Relaxed point defects in Y2Te5O13 (P-1)

Each is one defect in a periodic cell, named by the atoms that it adds and removes. Nearby atoms may have rearranged, and its site needn't be the most stable one. Unless it was free, the lattice is the bulk crystal's, which may come from another functional.

One interstitial H atom (HO52Te20Y8, charge +1), loosely relaxed in r2SCAN+rVV10:
81
Lattice="-4.7086 8.3037 -0.0024 -0.5847 -0.0564 -10.4714 -9.1695 -8.3025 -0.0177" pbc="T T T"
Te -10.304 -3.318 -10.268
O -3.868 1.49 -10.276
O -10.86 1.688 -10.297
Te -8.047 4.95 -10.293
O -8.649 -5.437 -9.822
O -6.369 2.742 -9.827
O -6.338 -3.933 -9.293
O -4.003 4.157 -9.251
Te -6.83 -1.833 -9.056
Te -4.54 6.591 -9.052
O -13.829 0.057 -8.499
Te -10.207 0.855 -8.51
Te -3.25 0.692 -8.399
O -8.972 2.262 -8.356
O -2.04 2.113 -8.261
O -8.425 -2.393 -8.173
O -7.222 -0.004 -8.175
O -6.169 6.02 -8.156
Y -8.997 -6.207 -7.728
O -12.574 -2.228 -7.66
O -5.635 -2.167 -7.667
Y -6.741 2.249 -7.69
O -4.583 1.723 -7.576
O -11.468 1.85 -7.565
H -7.949 -0.141 -7.503
Y -5.383 -4.394 -7.078
O -10.06 -4.216 -7.125
Y -3.167 3.836 -7.103
O -7.836 4.197 -7.147
O -9.432 0.149 -6.674
O -2.696 0.071 -6.523
O -5.354 4.01 -6.363
O -7.55 -4.28 -6.296
Te -8.945 -2.986 -6.281
Te -6.657 5.41 -6.332
O -9.489 -6.866 -5.589
Te -12.383 -1.045 -5.571
O -7.24 1.506 -5.554
Te -5.468 -0.995 -5.504
O -11.612 -2.756 -5.285
O -4.733 -2.729 -5.264
O -2.788 2.645 -5.188
O -9.72 2.678 -5.218
O -7.179 -1.484 -4.875
Te -2.015 0.936 -4.914
Te -8.941 0.971 -4.95
O -4.909 6.74 -4.917
O -9.107 -4.095 -4.204
Te -7.74 -5.446 -4.143
Te -5.516 2.858 -4.099
O -6.849 4.221 -4.124
O -11.728 -0.175 -3.958
O -4.799 -0.156 -3.901
Y -11.272 -3.951 -3.354
Y -9.03 4.37 -3.367
O -6.612 -4.194 -3.331
O -4.362 4.094 -3.299
O -9.868 -1.853 -2.905
O -2.941 -1.855 -2.887
O -8.76 2.107 -2.874
O -1.835 2.112 -2.812
Y -7.67 -2.175 -2.741
Y -5.439 6.101 -2.746
O -8.252 -6.023 -2.301
O -6.017 2.249 -2.277
O -12.394 -2.221 -2.206
O -5.463 -2.228 -2.173
Te -11.185 -0.802 -2.084
Te -4.24 -0.817 -2.027
O -7.43 -0.137 -1.989
O -0.474 -0.142 -2.011
Te -9.859 -6.698 -1.428
Te -7.646 1.626 -1.432
O -10.435 -4.262 -1.212
O -8.248 4.011 -1.211
O -5.829 5.365 -0.661
O -8.045 -2.896 -0.61
Te -6.491 -4.937 -0.249
O -10.547 -1.587 -0.194
O -3.623 -1.632 -0.173
Te -4.147 3.208 -0.191

One interstitial H atom (HO52Te20Y8, charge -1), loosely relaxed in r2SCAN+rVV10:
81
Lattice="-4.7086 8.3037 -0.0024 -0.5847 -0.0564 -10.4714 -9.1695 -8.3025 -0.0177" pbc="T T T"
Te -10.26 -3.397 -10.269
O -3.878 1.495 -10.298
O -10.702 1.605 -10.303
Te -8.007 4.963 -10.34
O -6.364 2.801 -9.832
O -8.482 -5.434 -9.738
O -3.988 4.165 -9.258
O -6.054 -4.022 -9.241
Te -4.521 6.606 -9.06
Te -6.752 -1.516 -9.012
H -5.103 -1.001 -8.619
O -8.728 -2.316 -8.487
O -13.851 0.063 -8.514
O -7.387 0.175 -8.511
Te -10.091 0.733 -8.424
Te -3.229 0.682 -8.438
O -2.028 2.114 -8.262
O -8.975 2.222 -8.214
O -6.165 6.019 -8.188
Y -8.962 -6.182 -7.691
O -12.571 -2.217 -7.666
Y -6.768 2.186 -7.722
O -11.45 1.73 -7.588
O -4.575 1.688 -7.604
O -10.086 -4.172 -7.21
O -6.591 -2.295 -7.233
O -7.877 4.213 -7.199
Y -5.478 -4.469 -7.057
Y -3.135 3.838 -7.115
Te -8.789 -2.902 -6.652
O -2.684 0.034 -6.557
O -9.6 0.069 -6.539
O -7.681 -4.482 -6.421
O -5.361 3.99 -6.421
Te -6.66 5.379 -6.382
O -9.499 -6.902 -5.571
Te -5.544 -1.039 -5.565
O -7.237 1.439 -5.591
Te -12.38 -1.056 -5.546
O -11.664 -2.779 -5.269
O -4.801 -2.777 -5.313
O -9.675 2.638 -5.198
O -2.788 2.609 -5.213
Te -8.926 0.91 -4.93
Te -2.033 0.892 -4.938
O -4.926 6.746 -4.917
O -7.169 -1.372 -4.716
Te -7.774 -5.493 -4.079
Te -5.505 2.798 -4.112
O -6.845 4.148 -4.142
O -9.071 -4.143 -4.001
O -4.731 -0.168 -4.022
O -11.751 -0.208 -3.916
Y -11.237 -3.975 -3.368
Y -9.024 4.314 -3.401
O -6.571 -4.274 -3.307
O -4.358 4.039 -3.306
O -2.92 -1.908 -3.029
O -9.886 -1.889 -2.909
O -8.766 2.073 -2.816
O -1.839 2.068 -2.817
Y -5.425 6.065 -2.78
Y -7.684 -2.268 -2.742
O -8.226 -6.166 -2.263
O -6.006 2.126 -2.328
O -12.397 -2.257 -2.191
O -5.429 -2.223 -2.25
Te -4.18 -0.833 -2.147
Te -11.171 -0.851 -2.041
O -0.574 -0.194 -1.974
O -7.53 -0.21 -1.878
Te -9.881 -6.727 -1.412
Te -7.644 1.575 -1.393
O -10.471 -4.337 -1.212
O -8.212 4.022 -1.244
O -8.075 -3.009 -0.703
O -5.769 5.302 -0.707
O -3.464 -1.6 -0.34
O -10.54 -1.663 -0.189
Te -4.141 3.23 -0.199
Te -6.294 -4.971 -0.145

One interstitial H atom (HO52Te20Y8, atomic moments summing to 0.7 μB), loosely relaxed in r2SCAN+rVV10:
81
Lattice="-4.7086 8.3037 -0.0024 -0.5847 -0.0564 -10.4714 -9.1695 -8.3025 -0.0177" pbc="T T T"
O -10.982 1.662 -10.282
Te -8.063 4.908 -10.309
Te -10.288 -3.302 -10.248
O -3.942 1.47 -10.201
O -6.403 2.757 -9.821
O -8.703 -5.265 -9.7
O -6.345 -3.918 -9.351
O -4.037 4.158 -9.219
Te -6.811 -1.882 -9.135
Te -4.564 6.628 -9.04
Te -10.231 0.86 -8.553
O -13.832 0.11 -8.538
O -8.993 2.272 -8.415
O -8.471 -2.299 -8.299
Te -3.271 0.71 -8.335
O -7.163 0.018 -8.224
O -2.057 2.125 -8.213
O -6.191 6.08 -8.124
Y -8.988 -6.142 -7.691
O -12.593 -2.197 -7.662
O -5.644 -2.17 -7.696
Y -6.76 2.234 -7.694
H -7.912 -0.146 -7.593
O -11.465 1.84 -7.558
O -4.594 1.755 -7.509
O -10.115 -4.16 -7.153
O -7.84 4.198 -7.17
Y -5.414 -4.393 -7.124
Y -3.184 3.865 -7.076
O -9.418 0.18 -6.708
O -7.586 -4.212 -6.54
O -2.712 0.096 -6.453
Te -8.951 -2.937 -6.352
O -5.363 4.039 -6.344
Te -6.687 5.412 -6.322
O -9.494 -6.882 -5.606
O -7.206 1.473 -5.554
Te -12.414 -1.031 -5.549
Te -5.466 -1.009 -5.544
O -11.67 -2.752 -5.268
O -4.745 -2.747 -5.282
O -9.634 2.706 -5.251
O -2.754 2.675 -5.128
Te -8.932 0.967 -4.988
O -7.177 -1.497 -4.919
Te -1.994 0.958 -4.852
O -4.945 6.778 -4.881
O -9.076 -3.995 -4.361
Te -7.821 -5.501 -4.148
Te -5.511 2.857 -4.092
O -6.86 4.198 -4.114
O -11.741 -0.162 -3.958
O -4.808 -0.178 -3.925
Y -11.217 -3.954 -3.353
Y -9.073 4.313 -3.391
O -6.651 -4.257 -3.293
O -4.349 4.075 -3.268
O -9.87 -1.868 -2.932
O -2.925 -1.861 -2.912
O -8.788 2.067 -2.872
O -1.483 2.144 -2.857
Y -7.673 -2.218 -2.799
Y -5.42 6.1 -2.712
O -6.024 2.21 -2.286
O -5.46 -2.255 -2.217
O -12.368 -2.226 -2.201
Te -11.159 -0.8 -2.073
Te -4.24 -0.844 -2.057
O -7.438 -0.171 -2.018
O -0.448 -0.198 -1.893
O -7.991 -6.24 -1.699
Te -7.659 1.586 -1.45
Te -9.773 -6.748 -1.282
O -8.22 3.976 -1.251
O -10.425 -4.256 -1.185
O -8.06 -2.898 -0.661
O -5.827 5.327 -0.646
Te -6.614 -4.974 -0.321
O -3.616 -1.668 -0.21
O -10.525 -1.562 -0.212
Te -4.162 3.201 -0.156

One interstitial H atom (HO52Te20Y8, charge +1), loosely relaxed in HSE06:
81
Lattice="-4.7086 8.3037 -0.0024 -0.5847 -0.0564 -10.4714 -9.1695 -8.3025 -0.0177" pbc="T T T"
Te -10.299 -3.32 -10.295
O -3.86 1.508 -10.254
O -10.859 1.714 -10.274
Te -8.039 4.944 -10.312
O -8.66 -5.431 -9.819
O -6.37 2.744 -9.821
O -6.347 -3.933 -9.286
O -4.008 4.163 -9.238
Te -6.835 -1.853 -9.025
Te -4.543 6.579 -9.015
O -13.833 0.049 -8.507
Te -10.217 0.875 -8.503
Te -3.265 0.709 -8.391
O -8.982 2.268 -8.345
O -7.226 -0.011 -8.179
O -2.052 2.113 -8.248
O -8.418 -2.392 -8.141
O -6.159 6.024 -8.125
Y -9.012 -6.222 -7.741
Y -6.753 2.245 -7.697
O -12.579 -2.224 -7.636
O -5.64 -2.167 -7.648
O -4.601 1.727 -7.584
O -11.484 1.86 -7.573
H -7.952 -0.144 -7.512
Y -5.375 -4.384 -7.072
O -10.051 -4.224 -7.12
Y -3.161 3.844 -7.099
O -7.824 4.192 -7.137
O -9.456 0.182 -6.675
O -2.711 0.096 -6.528
O -7.532 -4.269 -6.271
Te -8.939 -3.008 -6.272
O -5.341 4.017 -6.34
Te -6.646 5.392 -6.323
O -9.493 -6.868 -5.604
O -7.246 1.505 -5.569
Te -12.388 -1.063 -5.547
Te -5.469 -1.01 -5.487
O -11.606 -2.756 -5.273
O -4.724 -2.727 -5.251
O -2.797 2.644 -5.201
O -9.725 2.678 -5.229
Te -8.942 0.983 -4.969
O -7.173 -1.483 -4.862
Te -2.015 0.951 -4.938
O -4.908 6.74 -4.902
Te -7.743 -5.425 -4.154
O -9.121 -4.106 -4.229
Te -5.524 2.877 -4.111
O -6.862 4.214 -4.149
O -11.711 -0.204 -3.956
O -4.783 -0.186 -3.899
Y -11.279 -3.96 -3.359
Y -9.034 4.364 -3.369
O -6.621 -4.186 -3.335
O -4.373 4.099 -3.305
O -9.852 -1.862 -2.898
O -2.926 -1.861 -2.874
O -8.748 2.107 -2.893
O -1.827 2.109 -2.838
Y -7.654 -2.155 -2.729
Y -5.423 6.118 -2.735
O -8.26 -6.024 -2.336
O -6.026 2.249 -2.31
O -12.381 -2.225 -2.218
O -5.45 -2.231 -2.182
Te -11.169 -0.821 -2.094
Te -4.229 -0.83 -2.033
O -7.43 -0.127 -1.977
O -0.473 -0.132 -2.005
Te -9.851 -6.682 -1.466
Te -7.638 1.638 -1.46
O -10.432 -4.267 -1.223
O -8.241 4.009 -1.22
O -5.826 5.356 -0.667
O -8.041 -2.904 -0.614
Te -6.505 -4.936 -0.226
O -3.624 -1.658 -0.195
O -10.55 -1.608 -0.219
Te -4.15 3.206 -0.159

One interstitial H atom (HO52Te20Y8, atomic moments summing to 0.7 μB), loosely relaxed in HSE06:
81
Lattice="-4.7086 8.3037 -0.0024 -0.5847 -0.0564 -10.4714 -9.1695 -8.3025 -0.0177" pbc="T T T"
Te -10.285 -3.298 -10.279
O -10.972 1.687 -10.261
Te -8.058 4.905 -10.338
O -3.938 1.484 -10.177
O -6.403 2.767 -9.814
O -8.72 -5.267 -9.7
O -6.366 -3.923 -9.362
O -4.038 4.164 -9.206
Te -6.822 -1.906 -9.114
Te -4.571 6.617 -9.007
O -13.835 0.098 -8.548
Te -10.238 0.882 -8.537
O -9.003 2.281 -8.401
O -8.467 -2.307 -8.279
Te -3.288 0.724 -8.32
O -7.177 0.009 -8.234
O -2.07 2.122 -8.202
O -6.18 6.084 -8.088
Y -9.003 -6.157 -7.707
O -5.653 -2.174 -7.689
Y -6.776 2.226 -7.7
O -12.599 -2.194 -7.64
H -7.919 -0.157 -7.608
O -11.486 1.842 -7.56
O -4.614 1.758 -7.515
O -7.825 4.193 -7.157
Y -5.415 -4.388 -7.118
O -10.107 -4.171 -7.146
Y -3.174 3.87 -7.07
O -9.454 0.206 -6.706
O -7.568 -4.205 -6.516
O -2.724 0.127 -6.452
Te -8.94 -2.96 -6.349
O -5.347 4.049 -6.319
Te -6.678 5.396 -6.307
O -9.486 -6.877 -5.616
O -7.219 1.475 -5.572
Te -12.416 -1.045 -5.53
Te -5.468 -1.023 -5.524
O -11.663 -2.75 -5.259
O -4.741 -2.746 -5.276
O -9.654 2.704 -5.256
O -2.755 2.674 -5.131
Te -8.938 0.983 -5.008
O -7.17 -1.493 -4.9
Te -1.982 0.973 -4.871
O -4.937 6.775 -4.863
O -9.089 -4 -4.394
Te -7.838 -5.474 -4.141
Te -5.517 2.877 -4.103
O -6.871 4.191 -4.142
O -11.719 -0.188 -3.96
O -4.784 -0.204 -3.926
Y -11.222 -3.959 -3.356
Y -9.077 4.308 -3.4
O -6.669 -4.246 -3.301
O -4.356 4.078 -3.272
O -9.853 -1.876 -2.923
O -2.904 -1.864 -2.906
O -8.77 2.068 -2.894
O -1.459 2.145 -2.882
Y -7.655 -2.188 -2.784
Y -5.402 6.116 -2.696
O -6.026 2.213 -2.319
O -5.446 -2.261 -2.229
O -12.355 -2.226 -2.219
Te -4.225 -0.864 -2.07
Te -11.147 -0.816 -2.088
O -7.437 -0.156 -2.005
O -0.442 -0.192 -1.879
O -7.993 -6.246 -1.693
Te -7.645 1.606 -1.479
Te -9.766 -6.738 -1.306
O -8.212 3.974 -1.267
O -10.432 -4.258 -1.191
O -8.057 -2.911 -0.67
O -5.822 5.318 -0.65
Te -6.633 -4.984 -0.304
O -3.616 -1.688 -0.236
O -10.536 -1.58 -0.235
Te -4.163 3.201 -0.125

One interstitial H atom (HO52Te20Y8, charge -1), loosely relaxed in HSE06:
81
Lattice="-4.7086 8.3037 -0.0024 -0.5847 -0.0564 -10.4714 -9.1695 -8.3025 -0.0177" pbc="T T T"
Te -8.01 4.959 -10.361
Te -10.251 -3.396 -10.289
O -3.869 1.525 -10.271
O -10.7 1.62 -10.277
O -6.365 2.81 -9.827
O -8.484 -5.431 -9.733
O -6.054 -4.022 -9.228
O -3.993 4.177 -9.244
Te -6.767 -1.524 -8.99
Te -4.533 6.601 -9.024
H -5.12 -1.033 -8.602
O -8.717 -2.321 -8.465
O -13.862 0.061 -8.522
O -7.374 0.173 -8.513
Te -10.101 0.747 -8.415
Te -3.246 0.704 -8.427
O -2.038 2.118 -8.249
O -8.986 2.222 -8.198
O -6.16 6.023 -8.156
Y -8.97 -6.19 -7.698
Y -6.782 2.167 -7.732
O -12.584 -2.207 -7.639
O -11.463 1.73 -7.596
O -4.594 1.693 -7.609
O -10.079 -4.181 -7.197
O -6.586 -2.285 -7.219
O -7.867 4.208 -7.193
Y -5.477 -4.466 -7.055
Y -3.128 3.85 -7.11
Te -8.783 -2.917 -6.654
O -2.7 0.059 -6.562
O -9.618 0.093 -6.543
O -7.677 -4.478 -6.41
O -5.351 3.995 -6.396
Te -6.655 5.359 -6.372
O -9.505 -6.905 -5.589
O -7.244 1.442 -5.602
Te -12.381 -1.069 -5.521
Te -5.542 -1.054 -5.547
O -11.66 -2.78 -5.258
O -4.794 -2.778 -5.312
O -9.69 2.637 -5.206
O -2.796 2.61 -5.221
Te -8.928 0.924 -4.954
Te -2.035 0.906 -4.962
O -4.921 6.746 -4.898
O -7.163 -1.374 -4.709
O -6.862 4.135 -4.169
Te -7.786 -5.47 -4.09
Te -5.514 2.816 -4.124
O -9.085 -4.145 -4.025
O -4.715 -0.198 -4.021
O -11.729 -0.232 -3.913
Y -11.235 -3.984 -3.369
Y -9.03 4.312 -3.405
O -6.581 -4.265 -3.321
O -4.369 4.042 -3.313
O -2.9 -1.915 -3.016
O -9.868 -1.891 -2.901
O -8.757 2.071 -2.842
O -1.824 2.064 -2.843
Y -5.408 6.082 -2.766
Y -7.67 -2.246 -2.731
O -6.016 2.123 -2.358
O -8.228 -6.168 -2.295
O -5.417 -2.226 -2.264
O -12.386 -2.264 -2.202
Te -4.166 -0.85 -2.16
Te -11.159 -0.873 -2.047
O -0.565 -0.188 -1.963
O -7.523 -0.197 -1.873
Te -9.869 -6.715 -1.45
Te -7.637 1.587 -1.429
O -8.205 4.014 -1.256
O -10.462 -4.339 -1.215
O -8.07 -3.021 -0.714
O -5.773 5.299 -0.708
O -3.477 -1.621 -0.356
O -10.543 -1.685 -0.212
Te -4.141 3.24 -0.171
Te -6.293 -4.972 -0.114
